Relaxed structures: Cr3Si on BeTe(110)

The contact is strained to fit the semiconductor's face, in one or more orientations, and the learned potential PET-MAD chose the terminations. DFT then relaxed each cell, with the semiconductor's middle held.

A periodic cell with two interfaces (Be48Cr72Si30Te52), relaxed in r2SCAN:
202
Lattice="8.0047 0 0 0 11.3204 0 3.9552 0.1855 40.3111" pbc="T T T"
Be 2.001 2.83 0
Be 6.003 2.83 0
Te 0 4.245 0
Te 4.002 4.245 0
Be 2.001 8.49 0
Be 6.003 8.49 0
Te 0 9.905 0
Te 4.002 9.905 0
Te 2.001 1.415 2.001
Te 6.004 1.415 2.001
Be 4.002 5.66 2.001
Be 8.005 5.66 2.001
Te 2.001 7.075 2.001
Te 6.004 7.075 2.001
Be 4.002 11.32 2.001
Be 8.005 11.32 2.001
Be 2.001 2.83 4.002
Be 6.003 2.83 4.002
Te 4.002 4.245 4.002
Te 8.005 4.245 4.002
Be 2.001 8.49 4.002
Be 6.003 8.49 4.002
Te 4.002 9.905 4.002
Te 8.005 9.905 4.002
Te 2.001 1.415 6.003
Te 6.003 1.415 6.003
Be 4.002 5.66 6.003
Be 8.005 5.66 6.003
Te 2.001 7.075 6.003
Te 6.003 7.075 6.003
Be 4.002 11.32 6.003
Be 8.005 11.32 6.003
Be 1.978 2.835 8.015
Be 5.999 2.829 8.03
Te 3.989 4.236 7.994
Te 7.998 4.258 8.016
Be 2.011 8.465 8.042
Be 5.988 8.457 8.033
Te 3.997 9.893 7.996
Te 7.996 9.876 7.99
Be 7.963 0.352 9.54
Be 3.99 0.157 9.807
Be 3.991 5.885 9.762
Be 8.029 5.803 9.928
Te 1.961 1.499 10.081
Te 5.964 1.497 10.092
Te 6 7.129 10.055
Te 2.002 7.184 10.102
Te 8.11 4.279 12.037
Te 4.012 4.373 12.025
Te 3.551 10.39 12.158
Te 7.202 9.673 12.396
Be 6.04 4.166 13.273
Be 3.001 8.274 13.447
Si 7.549 5.815 14.027
Si 3.455 5.902 13.967
Si 2.166 1.918 14.101
Si 6.112 1.885 14.075
Si 9.018 9.411 14.104
Si 4.912 9.484 14.106
Cr 4.027 0.472 14.647
Cr 4.188 3.346 14.618
Cr 9.35 4.164 14.661
Cr 6.858 8.068 14.665
Cr 7.045 11.029 14.721
Cr 1.527 7.14 14.775
Cr 8.163 1.937 15.546
Cr 6.861 3.814 15.546
Cr 5.553 5.711 15.468
Cr 4.225 7.63 15.503
Cr 2.879 9.518 15.639
Cr 9.512 11.363 15.584
Cr 2.802 5.185 16.168
Cr 5.438 1.447 16.29
Cr 2.907 2.443 16.298
Cr 8.224 6.209 16.321
Cr 8.125 8.977 16.286
Cr 5.599 10.05 16.267
Si 4.837 3.838 17.002
Si 8.885 3.828 17.047
Si 2.202 7.588 17.049
Si 6.178 7.613 17.023
Si 3.532 0.092 17.06
Si 7.506 11.39 17.094
Cr 9.501 1.47 17.835
Cr 6.852 2.435 17.835
Cr 6.833 5.233 17.82
Cr 4.198 6.179 17.804
Cr 4.186 9.031 17.835
Cr 9.537 9.966 17.849
Cr 4.185 1.956 18.61
Cr 2.86 3.85 18.607
Cr 9.52 5.714 18.591
Cr 8.182 7.603 18.6
Cr 6.851 9.483 18.607
Cr 5.508 11.373 18.619
Cr 8.191 0.542 19.398
Cr 8.171 3.354 19.385
Cr 5.518 4.304 19.366
Cr 5.506 7.122 19.354
Cr 2.856 8.076 19.37
Cr 2.832 10.899 19.385
Si 6.178 1.947 20.169
Si 2.185 1.953 20.161
Si 3.517 5.724 20.157
Si 7.517 5.721 20.153
Si 4.844 9.481 20.162
Si 8.847 9.483 20.164
Cr 4.188 0.54 20.94
Cr 4.173 3.357 20.948
Cr 9.531 4.312 20.949
Cr 9.51 7.124 20.95
Cr 6.859 8.077 20.938
Cr 6.832 10.897 20.94
Cr 8.187 1.955 21.716
Cr 6.852 3.842 21.712
Cr 5.517 5.707 21.717
Cr 4.175 7.603 21.711
Cr 2.844 9.484 21.713
Cr 9.512 11.378 21.716
Cr 5.503 1.478 22.5
Cr 2.838 2.429 22.505
Cr 2.823 5.23 22.496
Cr 8.203 6.194 22.49
Cr 8.172 9.023 22.485
Cr 5.529 9.968 22.481
Si 6.193 7.598 23.249
Si 3.5 11.383 23.242
Si 4.857 3.828 23.286
Si 8.825 3.828 23.299
Si 10.18 7.621 23.281
Si 7.536 11.411 23.261
Cr 4.263 6.25 24.017
Cr 4.101 8.979 24.029
Cr 9.436 1.44 24.094
Cr 6.919 2.457 24.087
Cr 6.786 5.178 24.056
Cr 9.581 10.032 24.073
Cr 6.866 9.496 24.701
Cr 5.514 11.375 24.731
Cr 4.154 1.936 24.764
Cr 2.842 3.817 24.761
Cr 9.554 5.729 24.792
Cr 8.185 7.586 24.789
Cr 5.568 7.137 25.539
Cr 5.428 4.261 25.622
Cr 2.988 10.982 25.591
Cr 7.995 0.414 25.66
Cr 8.302 3.412 25.695
Cr 2.814 8.052 25.664
Si 3.52 5.785 26.247
Si 7.504 5.758 26.233
Si 4.999 9.471 26.182
Si 6.151 1.914 26.257
Si 10.184 1.865 26.294
Si 8.835 9.413 26.255
Te 3.248 9.672 27.925
Te 7.526 10.441 28.142
Be 9.961 3.028 28.227
Be 5.98 3.068 28.22
Te 3.943 4.445 28.44
Te 7.979 4.448 28.452
Te 5.961 1.614 30.243
Te 5.941 7.351 30.212
Be 8.003 0.184 30.29
Te 9.941 1.625 30.26
Te 9.936 7.3 30.293
Be 3.964 5.997 30.446
Be 7.926 6.044 30.517
Be 3.946 0.409 30.628
Be 5.941 3.025 32.326
Be 9.957 3.035 32.327
Te 3.953 4.426 32.319
Te 7.943 4.413 32.319
Be 5.978 8.633 32.253
Be 9.929 8.64 32.281
Te 3.952 10.065 32.307
Te 7.954 10.1 32.284
Be 3.955 0.186 34.308
Be 7.958 0.186 34.308
Te 5.956 1.601 34.308
Te 9.959 1.601 34.308
Be 3.955 5.846 34.308
Be 7.958 5.846 34.308
Te 5.956 7.261 34.308
Te 9.959 7.261 34.308
Be 5.956 3.016 36.309
Be 9.959 3.016 36.309
Te 3.955 4.431 36.309
Te 7.958 4.431 36.309
Be 5.956 8.676 36.309
Be 9.959 8.676 36.309
Te 3.955 10.091 36.309
Te 7.958 10.091 36.309
Be 3.955 0.186 38.31
Be 7.958 0.186 38.31
Te 5.956 1.601 38.31
Te 9.959 1.601 38.31
Be 3.955 5.846 38.31
Be 7.958 5.846 38.31
Te 5.956 7.261 38.31
Te 9.959 7.261 38.31
